Relaxed structures from a DFT study of Mn substituting for Al at the Σ5 (310)[001] symmetric tilt grain boundary in CsCl-type RhAl

They can include metastable forms and reference structures, such as a clean host or a free molecule. Learned potentials proposed many of the starting structures, and made any amorphous part.

A periodic cell (Al77MnRh78, net moment 4.7 μB), relaxed in r2SCAN with the first 24 atoms held:
156
Lattice="8.9356 0 0 0 9.419 0 0 0 25.4271" pbc="T T T"
Rh 0 4.357 0
Rh 2.979 4.357 0
Rh 5.957 4.357 0
Al 1.489 8.92 0
Al 4.468 8.92 0
Al 7.446 8.92 0
Rh 0 1.324 1.293
Rh 2.979 1.324 1.293
Rh 5.957 1.324 1.293
Al 1.489 6.071 1.302
Al 4.468 6.071 1.302
Al 7.446 6.071 1.302
Al 1.489 3.238 1.938
Al 4.468 3.238 1.938
Al 7.446 3.238 1.938
Al 1.489 3.238 23.49
Al 4.468 3.238 23.49
Al 7.446 3.238 23.49
Rh 0 1.324 24.134
Rh 2.979 1.324 24.134
Rh 5.957 1.324 24.134
Al 1.489 6.071 24.125
Al 4.468 6.071 24.125
Al 7.446 6.071 24.125
Rh 0 7.962 2.077
Rh 2.978 7.962 2.076
Rh 5.957 7.962 2.077
Al 1.489 0.447 3.056
Al 4.468 0.447 3.057
Al 7.446 0.447 3.056
Rh -0.001 5.103 3.056
Rh 2.978 5.103 3.056
Rh 5.957 5.104 3.057
Rh -0.001 2.352 4.021
Rh 2.978 2.352 4.021
Rh 5.957 2.352 4.021
Al 1.489 7.059 3.968
Al 4.467 7.059 3.968
Al 7.446 7.059 3.968
Al 1.489 4.204 4.948
Al 4.467 4.204 4.948
Al 7.446 4.204 4.948
Rh -0.001 8.934 4.952
Rh 2.978 8.934 4.952
Rh 5.956 8.935 4.953
Al 1.488 1.416 5.874
Al 4.466 1.416 5.874
Al 7.446 1.416 5.874
Rh -0.001 6.112 5.856
Rh 2.978 6.112 5.856
Rh 5.956 6.112 5.858
Al 1.488 7.998 6.838
Al 4.466 7.997 6.837
Al 7.447 7.997 6.837
Rh -0.001 3.304 6.852
Rh 2.977 3.304 6.853
Rh 5.956 3.305 6.852
Rh 0 0.476 7.752
Rh 2.977 0.476 7.752
Rh 5.956 0.478 7.753
Al 1.488 5.212 7.764
Al 4.465 5.212 7.765
Al 7.447 5.212 7.765
Al 1.488 2.356 8.738
Al 4.472 2.358 8.736
Al 7.44 2.358 8.736
Rh 0 7.063 8.689
Rh 2.976 7.063 8.689
Rh 5.956 7.062 8.691
Rh 0 4.313 9.657
Rh 2.976 4.313 9.657
Rh 5.956 4.312 9.656
Al 1.488 8.97 9.677
Al 4.468 8.963 9.654
Al 7.442 8.963 9.654
Rh 3.001 1.456 10.595
Rh 5.955 1.452 10.631
Rh 8.91 1.456 10.595
Al 1.488 6.176 10.781
Al 4.466 6.174 10.773
Al 7.445 6.174 10.774
Al 1.488 3.324 11.413
Al 4.464 3.342 11.412
Al 7.446 3.342 11.411
Rh 2.991 8.081 11.427
Rh 5.955 8.091 11.425
Rh 8.92 8.082 11.427
Al 4.454 0.504 12.715
Al 7.461 0.504 12.715
Mn 1.49 0.588 12.714
Rh 2.979 5.061 12.716
Rh 5.956 5.059 12.716
Rh 8.934 5.061 12.716
Al 1.491 3.324 14.018
Al 4.468 3.342 14.019
Al 7.45 3.342 14.019
Rh 2.994 8.079 13.999
Rh 5.96 8.089 14.001
Rh 8.925 8.079 13.999
Al 1.49 6.176 14.65
Al 4.469 6.174 14.658
Al 7.448 6.174 14.657
Rh 3.005 1.455 14.834
Rh 5.959 1.451 14.798
Rh 8.914 1.455 14.835
Rh 0.003 4.312 15.773
Rh 2.978 4.312 15.773
Rh 5.959 4.311 15.773
Al 1.491 8.967 15.75
Al 4.472 8.961 15.773
Al 7.446 8.961 15.773
Al 1.491 2.355 16.691
Al 4.474 2.358 16.693
Al 7.442 2.358 16.693
Rh 0.003 7.063 16.739
Rh 2.979 7.063 16.739
Rh 5.959 7.062 16.737
Rh 0.002 0.476 17.676
Rh 2.979 0.476 17.676
Rh 5.958 0.478 17.674
Al 1.49 5.212 17.664
Al 4.467 5.212 17.664
Al 7.449 5.212 17.664
Rh 0.002 3.304 18.576
Rh 2.979 3.304 18.576
Rh 5.958 3.304 18.576
Al 1.49 7.998 18.589
Al 4.468 7.997 18.59
Al 7.449 7.996 18.59
Al 1.49 1.416 19.554
Al 4.468 1.416 19.554
Al 7.448 1.416 19.554
Rh 0.001 6.111 19.573
Rh 2.979 6.111 19.573
Rh 5.957 6.112 19.57
Al 1.49 4.203 20.48
Al 4.468 4.204 20.48
Al 7.447 4.204 20.48
Rh 0.001 8.934 20.476
Rh 2.979 8.934 20.476
Rh 5.958 8.934 20.474
Rh 0 2.352 21.407
Rh 2.979 2.352 21.407
Rh 5.957 2.352 21.406
Al 1.49 7.058 21.46
Al 4.468 7.058 21.459
Al 7.447 7.058 21.459
Al 1.49 0.448 22.371
Al 4.468 0.448 22.37
Al 7.446 0.448 22.371
Rh 0 5.104 22.372
Rh 2.979 5.104 22.372
Rh 5.957 5.104 22.371
Rh 5.957 7.962 23.35
Rh -0.001 7.962 23.351
Rh 2.978 7.962 23.351

A periodic cell (Al77MnRh78, net moment 4.7 μB), relaxed in r2SCAN with the first 24 atoms held:
156
Lattice="8.9356 0 0 0 9.419 0 0 0 25.4271" pbc="T T T"
Rh 0 4.357 0
Rh 2.979 4.357 0
Rh 5.957 4.357 0
Al 1.489 8.92 0
Al 4.468 8.92 0
Al 7.446 8.92 0
Rh 0 1.324 1.293
Rh 2.979 1.324 1.293
Rh 5.957 1.324 1.293
Al 1.489 6.071 1.302
Al 4.468 6.071 1.302
Al 7.446 6.071 1.302
Al 1.489 3.238 1.938
Al 4.468 3.238 1.938
Al 7.446 3.238 1.938
Al 1.489 3.238 23.49
Al 4.468 3.238 23.49
Al 7.446 3.238 23.49
Rh 0 1.324 24.134
Rh 2.979 1.324 24.134
Rh 5.957 1.324 24.134
Al 1.489 6.071 24.125
Al 4.468 6.071 24.125
Al 7.446 6.071 24.125
Rh 0 7.959 2.078
Rh 2.979 7.959 2.077
Rh 5.957 7.959 2.078
Al 1.489 0.442 3.056
Al 4.468 0.442 3.057
Al 7.446 0.442 3.056
Rh -0.001 5.099 3.057
Rh 2.978 5.099 3.057
Rh 5.957 5.099 3.059
Rh -0.001 2.345 4.021
Rh 2.978 2.345 4.021
Rh 5.957 2.345 4.022
Al 1.489 7.051 3.969
Al 4.468 7.051 3.97
Al 7.445 7.051 3.97
Al 1.488 4.193 4.95
Al 4.466 4.194 4.952
Al 7.447 4.194 4.952
Rh 2.978 8.925 4.952
Rh 5.956 8.925 4.955
Rh 8.935 8.925 4.952
Al 1.488 1.405 5.877
Al 4.466 1.405 5.876
Al 7.446 1.406 5.876
Rh 2.978 6.1 5.857
Rh 5.956 6.099 5.862
Rh 8.935 6.1 5.857
Al 1.488 7.986 6.837
Al 4.465 7.984 6.838
Al 7.446 7.984 6.839
Rh 0.001 3.286 6.852
Rh 2.976 3.286 6.852
Rh 5.956 3.289 6.857
Rh 2.977 0.463 7.753
Rh 5.956 0.464 7.757
Rh 8.934 0.463 7.753
Al 1.488 5.193 7.763
Al 4.463 5.19 7.771
Al 7.449 5.19 7.771
Al 4.466 2.34 8.745
Al 7.445 2.34 8.746
Rh 0 7.047 8.688
Rh 2.975 7.047 8.688
Rh 5.955 7.044 8.69
Al 1.488 2.341 8.772
Rh 2.978 4.291 9.642
Rh 8.934 4.291 9.642
Rh 5.956 4.289 9.665
Al 1.487 8.938 9.657
Al 4.471 8.941 9.655
Al 7.439 8.941 9.655
Rh 3.004 1.39 10.617
Rh 5.955 1.438 10.639
Rh 8.906 1.39 10.617
Al 1.488 6.126 10.783
Al 4.464 6.152 10.764
Al 7.447 6.152 10.763
Al 4.437 3.337 11.412
Al 7.473 3.337 11.412
Rh 2.977 8.055 11.425
Rh 5.955 8.07 11.425
Rh 8.933 8.054 11.425
Mn 1.487 3.266 11.534
Al 1.49 0.495 12.69
Al 4.464 0.501 12.701
Al 7.451 0.501 12.701
Rh 5.957 5.069 12.711
Rh 3.001 5.134 12.756
Rh 8.913 5.135 12.756
Al 1.492 3.405 14.037
Al 4.466 3.377 14.014
Al 7.453 3.377 14.014
Rh 0 8.111 14.001
Rh 2.984 8.111 14.001
Rh 5.96 8.111 14.001
Al 1.491 6.203 14.665
Al 4.475 6.197 14.661
Al 7.442 6.197 14.661
Rh 0.006 1.478 14.778
Rh 2.978 1.478 14.779
Rh 5.96 1.476 14.778
Rh 2.984 4.329 15.787
Rh 5.959 4.327 15.774
Rh 8.934 4.329 15.787
Al 1.492 8.989 15.763
Al 4.47 8.992 15.765
Al 7.449 8.992 15.765
Al 1.491 2.372 16.681
Al 4.47 2.37 16.677
Al 7.448 2.37 16.677
Rh 0.002 7.084 16.736
Rh 2.981 7.084 16.736
Rh 5.959 7.083 16.734
Rh 0.002 0.497 17.665
Rh 2.98 0.497 17.665
Rh 5.959 0.497 17.665
Al 1.491 5.23 17.669
Al 4.472 5.229 17.667
Al 7.446 5.229 17.667
Rh 0.001 3.316 18.573
Rh 2.981 3.316 18.573
Rh 5.959 3.316 18.57
Al 1.491 8.013 18.588
Al 4.469 8.013 18.588
Al 7.448 8.013 18.588
Al 1.49 1.43 19.552
Al 4.469 1.43 19.551
Al 7.447 1.429 19.551
Rh 0 6.125 19.571
Rh 2.979 6.125 19.571
Rh 5.958 6.125 19.57
Al 1.49 4.213 20.478
Al 4.469 4.213 20.477
Al 7.447 4.213 20.477
Rh 0.001 8.945 20.471
Rh 2.979 8.945 20.471
Rh 5.958 8.945 20.471
Rh 0 2.359 21.405
Rh 2.979 2.36 21.405
Rh 5.957 2.359 21.405
Al 1.49 7.066 21.459
Al 4.468 7.066 21.459
Al 7.447 7.066 21.459
Al 1.49 0.453 22.369
Al 4.468 0.453 22.369
Al 7.447 0.453 22.369
Rh 0 5.109 22.37
Rh 2.979 5.109 22.37
Rh 5.957 5.109 22.369
Rh -0.001 7.965 23.35
Rh 2.978 7.965 23.35
Rh 5.957 7.965 23.349

A periodic cell (Al77MnRh78, net moment 4.7 μB), relaxed in r2SCAN with the first 24 atoms held:
156
Lattice="8.9356 0 0 0 9.419 0 0 0 25.4271" pbc="T T T"
Rh 0 4.357 0
Rh 2.979 4.357 0
Rh 5.957 4.357 0
Al 1.489 8.92 0
Al 4.468 8.92 0
Al 7.446 8.92 0
Rh 0 1.324 1.293
Rh 2.979 1.324 1.293
Rh 5.957 1.324 1.293
Al 1.489 6.071 1.302
Al 4.468 6.071 1.302
Al 7.446 6.071 1.302
Al 1.489 3.238 1.938
Al 4.468 3.238 1.938
Al 7.446 3.238 1.938
Al 1.489 3.238 23.49
Al 4.468 3.238 23.49
Al 7.446 3.238 23.49
Rh 0 1.324 24.134
Rh 2.979 1.324 24.134
Rh 5.957 1.324 24.134
Al 1.489 6.071 24.125
Al 4.468 6.071 24.125
Al 7.446 6.071 24.125
Rh 0 7.964 2.076
Rh 2.979 7.964 2.076
Rh 5.957 7.964 2.077
Al 1.489 0.45 3.057
Al 4.467 0.45 3.058
Al 7.446 0.45 3.058
Rh -0.001 5.107 3.055
Rh 2.978 5.107 3.055
Rh 5.957 5.107 3.057
Rh 0 2.357 4.018
Rh 2.978 2.357 4.018
Rh 5.957 2.358 4.02
Al 1.489 7.064 3.969
Al 4.467 7.065 3.969
Al 7.446 7.064 3.969
Al 1.488 4.211 4.95
Al 4.466 4.211 4.949
Al 7.447 4.211 4.949
Rh 0 8.942 4.954
Rh 2.977 8.942 4.954
Rh 5.956 8.942 4.956
Al 1.488 1.426 5.874
Al 4.465 1.427 5.874
Al 7.447 1.427 5.874
Rh 0 6.12 5.855
Rh 2.977 6.119 5.854
Rh 5.956 6.12 5.856
Rh -0.001 3.313 6.846
Rh 2.977 3.313 6.846
Al 1.488 8.006 6.843
Al 4.467 8.007 6.839
Al 7.445 8.007 6.839
Rh 5.956 3.314 6.853
Rh 2.977 0.494 7.755
Rh 5.956 0.495 7.755
Rh 8.935 0.494 7.755
Al 1.488 5.231 7.78
Al 4.468 5.223 7.763
Al 7.444 5.223 7.763
Al 1.488 2.366 8.742
Al 4.468 2.369 8.744
Al 7.443 2.368 8.744
Rh 2.991 7.083 8.687
Rh 5.956 7.074 8.692
Rh 8.92 7.083 8.688
Rh 2.995 4.301 9.634
Rh 8.917 4.301 9.634
Al 4.473 8.986 9.65
Al 7.438 8.985 9.65
Rh 5.956 4.325 9.659
Al 1.487 8.969 9.656
Rh 2.976 1.472 10.634
Rh 5.955 1.464 10.641
Rh 8.934 1.472 10.634
Mn 1.488 6.179 10.805
Al 4.443 6.183 10.787
Al 7.468 6.183 10.787
Al 1.487 3.379 11.401
Al 4.465 3.36 11.414
Al 7.446 3.36 11.414
Rh 5.955 8.093 11.418
Rh 2.997 8.152 11.432
Rh 8.912 8.153 11.433
Al 1.49 0.51 12.718
Al 4.476 0.503 12.717
Al 7.438 0.503 12.717
Rh 5.957 5.066 12.73
Rh 2.993 5.029 12.777
Rh 8.921 5.03 12.776
Al 1.491 3.319 14.019
Al 4.475 3.326 14.021
Al 7.443 3.326 14.021
Rh 0.003 8.071 14.002
Rh 2.981 8.071 14.001
Rh 5.96 8.072 14.004
Al 1.49 6.16 14.66
Al 4.469 6.162 14.668
Al 7.448 6.162 14.668
Rh 0.001 1.431 14.797
Rh 2.982 1.431 14.797
Rh 5.959 1.434 14.797
Rh 0.001 4.289 15.781
Rh 2.98 4.289 15.78
Rh 5.958 4.293 15.779
Al 1.492 8.949 15.768
Al 4.469 8.947 15.77
Al 7.449 8.947 15.77
Al 1.491 2.34 16.687
Al 4.469 2.34 16.688
Al 7.448 2.34 16.688
Rh 0.002 7.049 16.74
Rh 2.98 7.049 16.74
Rh 5.959 7.049 16.74
Rh 0.002 0.466 17.671
Rh 2.979 0.466 17.671
Rh 5.958 0.466 17.67
Al 1.49 5.197 17.666
Al 4.468 5.198 17.667
Al 7.448 5.198 17.667
Rh 0.001 3.292 18.575
Rh 2.98 3.292 18.575
Rh 5.958 3.292 18.575
Al 1.49 7.987 18.592
Al 4.469 7.987 18.592
Al 7.448 7.987 18.592
Al 1.49 1.408 19.554
Al 4.469 1.408 19.554
Al 7.447 1.408 19.554
Rh 0.001 6.103 19.572
Rh 2.979 6.103 19.572
Rh 5.957 6.103 19.572
Al 1.49 4.196 20.48
Al 4.468 4.196 20.48
Al 7.447 4.196 20.48
Rh 0.001 8.927 20.474
Rh 2.979 8.927 20.474
Rh 5.958 8.927 20.474
Rh 0 2.346 21.405
Rh 2.979 2.346 21.405
Rh 5.957 2.346 21.406
Al 1.49 7.053 21.46
Al 4.468 7.053 21.46
Al 7.447 7.053 21.459
Al 1.489 0.445 22.372
Al 4.468 0.445 22.371
Al 7.446 0.445 22.372
Rh 0 5.1 22.371
Rh 2.979 5.1 22.371
Rh 5.957 5.1 22.371
Rh -0.001 7.96 23.35
Rh 5.957 7.96 23.35
Rh 2.978 7.96 23.35

A periodic cell (Al77MnRh78, net moment 4.6 μB), relaxed in r2SCAN with the first 24 atoms held:
156
Lattice="8.9356 0 0 0 9.419 0 0 0 25.4271" pbc="T T T"
Rh 0 4.357 0
Rh 2.979 4.357 0
Rh 5.957 4.357 0
Al 1.489 8.92 0
Al 4.468 8.92 0
Al 7.446 8.92 0
Rh 0 1.324 1.293
Rh 2.979 1.324 1.293
Rh 5.957 1.324 1.293
Al 1.489 6.071 1.302
Al 4.468 6.071 1.302
Al 7.446 6.071 1.302
Al 1.489 3.238 1.938
Al 4.468 3.238 1.938
Al 7.446 3.238 1.938
Al 1.489 3.238 23.49
Al 4.468 3.238 23.49
Al 7.446 3.238 23.49
Rh 0 1.324 24.134
Rh 2.979 1.324 24.134
Rh 5.957 1.324 24.134
Al 1.489 6.071 24.125
Al 4.468 6.071 24.125
Al 7.446 6.071 24.125
Rh 0 7.962 2.073
Rh 2.979 7.962 2.073
Rh 5.957 7.962 2.076
Al 1.489 0.446 3.057
Al 4.468 0.447 3.058
Al 7.446 0.447 3.058
Rh -0.001 5.103 3.055
Rh 2.978 5.103 3.054
Rh 5.957 5.104 3.057
Rh 0 2.354 4.02
Rh 2.977 2.354 4.02
Rh 5.957 2.353 4.021
Al 1.489 7.06 3.968
Al 4.466 7.06 3.967
Al 7.447 7.06 3.967
Al 1.489 4.206 4.95
Rh 0 8.933 4.947
Rh 2.977 8.933 4.947
Al 4.466 4.205 4.951
Al 7.447 4.205 4.951
Rh 5.956 8.934 4.953
Al 1.488 1.417 5.874
Al 4.469 1.418 5.873
Al 7.443 1.418 5.872
Rh 0 6.113 5.852
Rh 2.977 6.113 5.852
Rh 5.956 6.113 5.854
Al 4.466 7.998 6.838
Al 7.446 7.998 6.838
Rh 0 3.308 6.854
Rh 2.976 3.308 6.854
Rh 5.956 3.304 6.855
Al 1.488 8.004 6.858
Rh 2.996 0.492 7.733
Rh 8.916 0.492 7.733
Rh 5.956 0.478 7.758
Al 1.488 5.21 7.764
Al 4.467 5.209 7.76
Al 7.444 5.209 7.76
Al 4.463 2.35 8.746
Al 7.448 2.35 8.747
Rh 2.993 7.042 8.689
Rh 8.918 7.042 8.69
Rh 5.956 7.061 8.689
Al 1.488 2.329 8.757
Rh 2.977 4.302 9.655
Rh 5.956 4.306 9.652
Rh 8.935 4.301 9.655
Mn 1.488 8.975 9.665
Al 4.449 8.966 9.655
Al 7.462 8.966 9.655
Rh 5.955 1.447 10.633
Rh 2.995 1.462 10.672
Rh 8.914 1.462 10.673
Al 1.488 6.189 10.757
Al 4.471 6.168 10.766
Al 7.441 6.168 10.766
Al 4.471 3.348 11.413
Al 7.439 3.348 11.413
Al 1.487 3.353 11.412
Rh 5.955 8.089 11.417
Rh 3.002 8.068 11.453
Rh 8.908 8.069 11.454
Al 1.49 0.489 12.702
Al 4.474 0.499 12.718
Al 7.441 0.499 12.719
Rh -0.001 5.064 12.718
Rh 2.978 5.064 12.718
Rh 5.956 5.059 12.717
Al 1.491 3.346 14.018
Al 4.468 3.345 14.018
Al 7.449 3.345 14.018
Rh 0.003 8.088 14.016
Rh 2.98 8.088 14.015
Rh 5.96 8.086 14.002
Al 1.491 6.174 14.659
Al 4.469 6.174 14.656
Al 7.448 6.174 14.656
Rh 0.003 1.452 14.794
Rh 2.981 1.452 14.794
Rh 5.96 1.451 14.794
Rh 0.001 4.309 15.775
Rh 2.98 4.309 15.775
Rh 5.958 4.309 15.773
Al 1.491 8.968 15.778
Al 4.472 8.965 15.772
Al 7.446 8.965 15.772
Al 1.491 2.354 16.684
Al 4.468 2.354 16.684
Al 7.448 2.354 16.684
Rh 0.002 7.062 16.742
Rh 2.98 7.062 16.741
Rh 5.959 7.061 16.737
Rh 0.001 0.479 17.672
Rh 2.98 0.479 17.672
Rh 5.958 0.479 17.671
Al 1.49 5.21 17.666
Al 4.469 5.21 17.665
Al 7.448 5.21 17.665
Rh 0.001 3.302 18.573
Rh 2.98 3.301 18.573
Rh 5.958 3.302 18.573
Al 1.49 7.996 18.592
Al 4.469 7.996 18.591
Al 7.447 7.996 18.591
Al 1.49 1.416 19.554
Al 4.469 1.417 19.554
Al 7.447 1.417 19.554
Rh 0 6.11 19.572
Rh 2.979 6.111 19.572
Rh 5.957 6.111 19.57
Al 1.49 4.203 20.479
Al 4.468 4.202 20.479
Al 7.447 4.202 20.479
Rh 0 8.934 20.474
Rh 2.979 8.934 20.474
Rh 5.958 8.934 20.473
Rh 0 2.351 21.406
Rh 2.978 2.351 21.406
Rh 5.957 2.352 21.406
Al 1.49 7.058 21.46
Al 4.468 7.058 21.459
Al 7.446 7.058 21.459
Al 1.489 0.447 22.371
Al 4.468 0.448 22.371
Al 7.446 0.448 22.371
Rh 0 5.103 22.371
Rh 2.979 5.103 22.371
Rh 5.957 5.104 22.37
Rh -0.001 7.962 23.35
Rh 2.978 7.962 23.35
Rh 5.957 7.962 23.349

A slab (Al77MnRh78, net moment 4.5 μB), relaxed in r2SCAN with the first 24 atoms held:
156
Lattice="8.9356 0 0 0 9.419 0 0 0 38.47" pbc="T T F"
Al 1.491 3.22 15.878
Al 4.47 3.22 15.878
Al 7.448 3.22 15.878
Rh 0.002 1.298 16.538
Rh 2.98 1.298 16.538
Rh 5.959 1.298 16.538
Al 1.491 6.065 16.52
Al 4.47 6.065 16.52
Al 7.448 6.065 16.52
Rh 0.002 4.334 17.822
Rh 2.98 4.334 17.822
Rh 5.959 4.334 17.822
Al 1.491 8.882 17.813
Al 4.47 8.882 17.813
Al 7.448 8.882 17.813
Rh 0.002 1.294 19.109
Rh 2.98 1.294 19.109
Rh 5.959 1.294 19.109
Al 1.491 6.041 19.126
Al 4.47 6.041 19.126
Al 7.448 6.041 19.126
Al 1.491 3.213 19.758
Al 4.47 3.213 19.758
Al 7.448 3.213 19.758
Al 1.492 3.175 6.527
Al 4.488 3.185 6.496
Al 7.431 3.186 6.497
Rh 3.012 1.357 7.306
Rh 5.959 1.369 7.343
Rh 8.906 1.357 7.306
Al 1.491 8.918 8.142
Al 4.475 8.881 8.115
Al 7.443 8.88 8.115
Rh 5.96 4.236 8.203
Rh 3.007 4.265 8.175
Rh 8.912 4.266 8.174
Mn 1.491 2.376 9.105
Al 4.453 2.372 9.117
Al 7.465 2.373 9.117
Rh 0.002 7.097 9.127
Rh 2.98 7.097 9.127
Rh 5.958 7.097 9.128
Al 1.491 5.2 9.975
Al 4.47 5.221 9.99
Al 7.448 5.221 9.989
Rh 2.996 0.464 10.088
Rh 5.959 0.478 10.087
Rh 8.922 0.464 10.088
Al 1.491 7.977 10.943
Al 4.472 7.976 10.943
Al 7.446 7.976 10.942
Rh 2.997 3.321 11.025
Rh 5.959 3.307 11.009
Rh 8.922 3.321 11.025
Al 1.491 1.419 11.917
Al 4.47 1.411 11.938
Al 7.448 1.411 11.938
Rh 0.003 6.101 11.977
Rh 2.98 6.101 11.978
Rh 5.959 6.097 11.978
Al 1.491 4.203 12.873
Al 4.472 4.204 12.876
Al 7.446 4.204 12.876
Rh 0.002 8.923 12.863
Rh 2.98 8.923 12.863
Rh 5.959 8.922 12.863
Rh 0.002 2.343 13.822
Rh 2.979 2.343 13.822
Rh 5.959 2.342 13.821
Al 1.491 7.05 13.834
Al 4.469 7.049 13.833
Al 7.449 7.049 13.833
Al 1.491 0.438 14.748
Al 4.468 0.436 14.75
Al 7.449 0.436 14.75
Rh 0.002 5.091 14.783
Rh 2.98 5.091 14.783
Rh 5.959 5.091 14.783
Rh 0.002 7.951 15.738
Rh 2.981 7.951 15.738
Rh 5.959 7.952 15.737
Rh 0.001 7.935 19.903
Rh 2.979 7.935 19.903
Rh 5.958 7.935 19.903
Al 1.491 0.422 20.875
Al 4.469 0.422 20.874
Al 7.448 0.422 20.874
Rh 0.002 5.08 20.887
Rh 2.98 5.08 20.887
Rh 5.959 5.079 20.887
Rh 0.002 2.323 21.838
Rh 2.98 2.323 21.838
Rh 5.959 2.323 21.838
Al 1.491 7.029 21.796
Al 4.47 7.029 21.795
Al 7.448 7.029 21.795
Al 1.491 4.176 22.773
Al 4.47 4.175 22.773
Al 7.448 4.175 22.773
Rh 0.002 8.91 22.782
Rh 2.981 8.91 22.782
Rh 5.959 8.91 22.782
Al 1.491 1.391 23.691
Al 4.47 1.391 23.691
Al 7.448 1.391 23.691
Rh 0.002 6.086 23.699
Rh 2.981 6.086 23.699
Rh 5.959 6.086 23.699
Rh 0.002 3.263 24.663
Rh 2.981 3.263 24.663
Rh 5.96 3.263 24.663
Al 1.492 7.978 24.65
Al 4.47 7.978 24.65
Al 7.449 7.978 24.65
Rh 0.002 0.461 25.597
Rh 2.981 0.461 25.597
Rh 5.959 0.461 25.597
Al 1.491 5.154 25.599
Al 4.47 5.154 25.599
Al 7.449 5.154 25.599
Rh 0.002 7.05 26.52
Rh 2.981 7.05 26.52
Rh 5.959 7.05 26.52
Al 1.492 2.331 26.578
Al 4.47 2.331 26.577
Al 7.449 2.332 26.577
Rh 0.002 4.206 27.453
Rh 2.981 4.206 27.453
Rh 5.959 4.205 27.453
Al 1.492 8.971 27.482
Al 4.47 8.971 27.482
Al 7.449 8.971 27.482
Al 1.491 6.106 28.413
Al 4.47 6.106 28.413
Al 7.448 6.106 28.413
Rh 0.003 1.45 28.514
Rh 2.981 1.45 28.514
Rh 5.96 1.45 28.514
Rh 0.002 8.02 29.276
Rh 2.981 8.02 29.276
Rh 5.96 8.02 29.276
Al 1.492 3.33 29.485
Al 4.47 3.33 29.485
Al 7.449 3.33 29.485
Rh 0.002 5.224 30.195
Rh 2.98 5.224 30.195
Rh 5.959 5.223 30.195
Al 1.492 0.414 30.346
Al 4.47 0.414 30.345
Al 7.449 0.414 30.345
Al 1.492 6.964 31.219
Al 4.47 6.964 31.219
Al 7.449 6.964 31.219
Rh 0.003 8.769 31.984
Rh 2.981 8.769 31.984
Rh 5.96 8.769 31.984
